Relaxed structures: P-62m Pd2Si(10-10) on C2/m HgCdO2(100)

1 cell of Pd2Si(10-10) on 1 of HgCdO2(100), with [0001] along [010]; the film is strained by +0.0% and −0.8% in the plane and +0.7% along its normal. The learned potential PET-MAD placed the film on the substrate, for up to three pairs of terminations. DFT then relaxed up to 6 Å on each side of the interface, with the rest of the substrate held and the rest of the film rigid, and the same atoms of each slab alone.

The interface (8 Cd, 8 Hg, 16 O, 18 Pd and 9 Si atoms), relaxed in r2SCAN+rVV10:
59
Lattice="3.4633 0 0 0 6.4658 0 0 0 51.84" pbc="T T F"
O 1.732 3.6 6.527
Hg 1.733 5.488 7.051
Cd 3.463 2.368 7.159
O 1.731 0.922 7.602
O 0.001 2.713 9.403
Cd 1.731 1.331 9.938
Hg 0 4.574 10.016
O 3.462 6.443 10.609
O 1.732 1.889 12.178
Cd 0 0.526 12.864
Hg 1.732 3.759 12.864
O 1.732 5.628 13.55
O 0 1.137 15.092
Hg 0 3.007 15.778
Cd 1.732 6.24 15.778
O 0 4.877 16.463
O 1.732 0.385 18.006
Hg 1.732 2.255 18.692
Cd 0 5.488 18.692
O 1.732 4.125 19.378
O 0 6.099 20.92
Hg 0 1.503 21.606
Cd 1.732 4.736 21.606
O 0 3.373 22.291
O 1.731 5.332 23.819
Cd 3.462 3.955 24.46
Hg 1.731 0.673 24.626
O 1.73 2.554 25.284
O 3.461 4.821 26.534
Cd 1.729 3.559 27.258
Hg 3.459 6.306 28.062
O 3.46 3.11 28.748
Pd 1.728 0.66 30.03
Si 3.46 2.351 30.188
Pd 3.46 4.828 30.576
Pd 1.728 2.971 31.831
Si 1.728 5.503 32.05
Pd 3.46 0.76 32.214
Pd 3.46 4.537 33.518
Si 3.461 2.22 34.026
Pd 1.728 0.147 34.346
Pd 1.728 3.489 35.494
Si 3.459 5.43 35.831
Pd 3.461 1.347 36.212
Si 1.729 2.194 37.709
Pd 3.46 3.903 37.709
Pd 1.728 6.109 37.708
Pd 3.459 1.344 39.204
Si 3.458 5.431 39.587
Pd 1.728 3.488 39.924
Pd 1.727 0.188 41.058
Si 0.001 2.22 41.426
Pd 3.458 4.57 41.852
Pd 3.457 0.66 43.208
Pd 1.725 2.936 43.378
Si 1.726 5.433 43.396
Pd 3.457 4.661 44.88
Si 3.457 2.259 45.09
Pd 1.723 0.637 45.353

The slab of C2/m HgCdO2(100) alone (8 Cd, 8 Hg and 16 O atoms), relaxed in r2SCAN+rVV10:
32
Lattice="3.4633 0 0 0 6.4658 0 0 0 34.56" pbc="T T F"
O 1.732 3.6 6.57
Hg 1.733 5.488 7.094
Cd 3.463 2.368 7.202
O 1.731 0.922 7.645
O 0.001 2.713 9.447
Cd 1.731 1.331 9.981
Hg 0 4.574 10.059
O 3.462 6.443 10.652
O 1.732 1.889 12.222
Cd 0 0.526 12.907
Hg 1.732 3.759 12.907
O 1.732 5.628 13.593
O 0 1.137 15.136
Hg 0 3.007 15.821
Cd 1.732 6.24 15.821
O 0 4.877 16.507
O 1.732 0.385 18.049
Hg 1.732 2.255 18.735
Cd 0 5.488 18.735
O 1.732 4.125 19.421
O 0 6.099 20.963
Hg 0 1.503 21.649
Cd 1.732 4.736 21.649
O 0 3.373 22.334
O 1.731 5.287 23.901
Hg 1.731 0.696 24.498
Cd 3.462 3.939 24.569
O 1.73 2.562 25.115
O 3.462 4.36 26.905
Cd 1.729 2.917 27.357
Hg 3.461 6.268 27.449
O 3.461 1.687 27.997

The strained slab of P-62m Pd2Si(10-10) alone (18 Pd and 9 Si atoms), relaxed in r2SCAN+rVV10:
27
Lattice="3.4633 0 0 0 6.4658 0 0 0 28.8" pbc="T T F"
Pd 1.728 0.631 6.767
Si 3.46 2.248 7.022
Pd 3.46 4.63 7.233
Pd 1.728 2.896 8.724
Si 1.728 5.42 8.703
Pd 3.46 0.645 8.9
Pd 3.46 4.518 10.236
Si 3.462 2.174 10.695
Pd 1.729 0.12 11.043
Pd 1.729 3.445 12.183
Si 3.459 5.386 12.52
Pd 3.462 1.303 12.902
Si 1.73 2.15 14.398
Pd 3.46 3.859 14.399
Pd 1.728 6.065 14.398
Pd 3.46 1.3 15.893
Si 3.459 5.387 16.277
Pd 1.728 3.444 16.613
Pd 1.728 0.144 17.747
Si 0.002 2.176 18.116
Pd 3.459 4.526 18.541
Pd 3.458 0.616 19.897
Pd 1.726 2.892 20.068
Si 1.727 5.389 20.085
Pd 3.458 4.617 21.57
Si 3.458 2.215 21.779
Pd 1.724 0.594 22.042

The interface (8 Cd, 8 Hg, 16 O, 18 Pd and 9 Si atoms), relaxed in r2SCAN+rVV10:
59
Lattice="3.4633 0 0 0 6.4658 0 0 0 53.76" pbc="T T F"
O 1.732 3.6 7.367
Hg 1.733 5.488 7.891
Cd 3.463 2.368 7.998
O 1.731 0.922 8.442
O 0.001 2.713 10.243
Cd 1.731 1.331 10.777
Hg 0 4.574 10.856
O 3.462 6.443 11.449
O 1.732 1.889 13.018
Cd 0 0.526 13.704
Hg 1.732 3.759 13.704
O 1.732 5.628 14.389
O 0 1.137 15.932
Hg 0 3.007 16.618
Cd 1.732 6.24 16.618
O 0 4.877 17.303
O 1.732 0.385 18.846
Hg 1.732 2.255 19.532
Cd 0 5.488 19.532
O 1.732 4.125 20.217
O 0 6.099 21.76
Hg 0 1.503 22.445
Cd 1.732 4.736 22.445
O 0 3.373 23.131
O 1.728 5.309 24.668
Cd 3.459 3.948 25.313
Hg 1.728 0.66 25.436
O 1.727 2.542 26.067
O 3.457 4.729 27.442
Cd 1.723 3.415 28.097
Hg 3.446 6.054 29.102
O 3.452 2.601 29.383
Si 3.448 2.186 30.948
Pd 1.717 0.434 31.097
Pd 3.448 4.7 31.533
Pd 1.716 2.815 32.508
Si 1.716 5.276 33.018
Pd 3.448 0.783 33.4
Pd 3.448 3.861 34.512
Si 1.716 1.957 34.852
Pd 1.716 6.022 35.255
Pd 3.447 1.252 36.729
Pd 1.716 3.458 36.73
Si 3.448 5.167 36.729
Pd 1.715 6.017 38.224
Si 1.714 1.93 38.608
Pd 3.447 3.873 38.944
Pd 3.447 0.639 40.152
Si 1.715 5.164 40.488
Pd 1.717 2.781 40.87
Si 3.448 1.916 42.326
Pd 3.447 4.499 42.316
Pd 1.716 0.207 42.387
Pd 1.715 2.82 43.769
Si 1.72 5.167 44.28
Pd 3.446 0.725 44.579
Pd 3.449 3.706 45.769
Si 1.717 1.899 46.008
Pd 1.713 5.993 46.424

The strained slab of P-62m Pd2Si(10-10) alone (18 Pd and 9 Si atoms), relaxed in r2SCAN+rVV10:
27
Lattice="3.4633 0 0 0 6.4658 0 0 0 28.8" pbc="T T F"
Pd 1.713 0.384 6.695
Si 3.445 2.042 6.804
Pd 3.445 4.55 7.086
Pd 1.713 2.774 8.26
Si 1.713 5.235 8.587
Pd 3.445 0.673 8.96
Pd 3.445 3.848 10.175
Si 1.713 1.906 10.518
Pd 1.713 5.992 10.869
Pd 3.444 1.223 12.364
Pd 1.713 3.428 12.366
Si 3.445 5.138 12.365
Pd 1.713 5.987 13.86
Si 1.712 1.901 14.244
Pd 3.444 3.844 14.58
Pd 3.445 0.61 15.788
Si 1.712 5.134 16.124
Pd 1.714 2.752 16.506
Pd 1.713 0.178 18.023
Si 3.445 1.887 17.962
Pd 3.445 4.47 17.951
Pd 1.712 2.791 19.404
Si 1.718 5.137 19.916
Pd 3.443 0.695 20.215
Pd 3.446 3.677 21.405
Si 1.714 1.87 21.644
Pd 1.71 5.964 22.06

The interface (8 Cd, 8 Hg, 16 O, 18 Pd and 9 Si atoms), relaxed in r2SCAN+rVV10:
59
Lattice="3.4633 0 0 0 6.4658 0 0 0 51.84" pbc="T T F"
O 1.732 3.6 6.58
Hg 1.733 5.488 7.104
Cd 3.463 2.368 7.211
O 1.731 0.922 7.655
O 0.001 2.713 9.456
Cd 1.731 1.331 9.99
Hg 0 4.574 10.068
O 3.462 6.443 10.662
O 1.732 1.889 12.231
Cd 0 0.526 12.916
Hg 1.732 3.759 12.916
O 1.732 5.628 13.602
O 0 1.137 15.145
Hg 0 3.007 15.831
Cd 1.732 6.24 15.831
O 0 4.877 16.516
O 1.732 0.385 18.059
Hg 1.732 2.255 18.744
Cd 0 5.488 18.744
O 1.732 4.125 19.43
O 0 6.099 20.973
Hg 0 1.503 21.658
Cd 1.732 4.736 21.658
O 0 3.373 22.344
O 1.737 5.278 23.883
Cd 0.003 3.935 24.547
Hg 1.74 0.628 24.641
O 1.734 2.505 25.266
O 3.455 4.68 26.699
Cd 1.677 3.304 27.302
Hg 1.06 6.074 28.067
O 3.285 2.456 28.597
Pd 3.07 4.78 30.017
Si 3.175 2.24 30.198
Pd 1.446 0.553 30.523
Pd 1.393 3.344 31.671
Si 3.133 5.362 32.206
Pd 3.147 1.251 32.562
Si 1.413 2.082 34.02
Pd 3.143 3.777 33.989
Pd 1.412 5.989 33.991
Pd 3.145 1.209 35.5
Si 3.144 5.296 35.883
Pd 1.413 3.353 36.22
Pd 1.413 0.121 37.427
Si 3.144 2.062 37.764
Pd 3.146 4.445 38.145
Pd 3.145 0.535 39.642
Pd 1.413 2.741 39.641
Si 1.414 5.292 39.642
Pd 3.144 4.441 41.141
Si 3.146 2.049 41.497
Pd 1.413 0.126 41.817
Pd 1.413 3.278 43.012
Si 3.144 5.197 43.42
Pd 3.145 1.158 43.749
Pd 1.412 5.853 44.95
Si 1.414 1.928 45.207
Pd 3.144 3.572 45.269

The strained slab of P-62m Pd2Si(10-10) alone (18 Pd and 9 Si atoms), relaxed in r2SCAN+rVV10:
27
Lattice="3.4633 0 0 0 6.4658 0 0 0 28.8" pbc="T T F"
Pd 3.149 4.516 6.763
Si 3.149 2.131 7.111
Pd 1.417 0.41 7.257
Pd 1.418 3.29 8.593
Si 3.157 5.263 8.924
Pd 3.149 1.143 9.345
Si 1.418 2.014 10.806
Pd 3.149 3.724 10.8
Pd 1.418 5.921 10.796
Pd 3.149 1.157 12.284
Si 3.148 5.244 12.668
Pd 1.418 3.3 13.005
Pd 1.418 0.069 14.212
Si 3.149 2.01 14.548
Pd 3.151 4.393 14.93
Pd 3.15 0.483 16.427
Pd 1.418 2.689 16.426
Si 1.419 5.24 16.427
Pd 3.149 4.389 17.926
Si 3.151 1.997 18.282
Pd 1.418 0.074 18.602
Pd 1.417 3.225 19.797
Si 3.148 5.144 20.205
Pd 3.149 1.106 20.534
Pd 1.417 5.8 21.734
Si 1.419 1.876 21.992
Pd 3.149 3.52 22.054
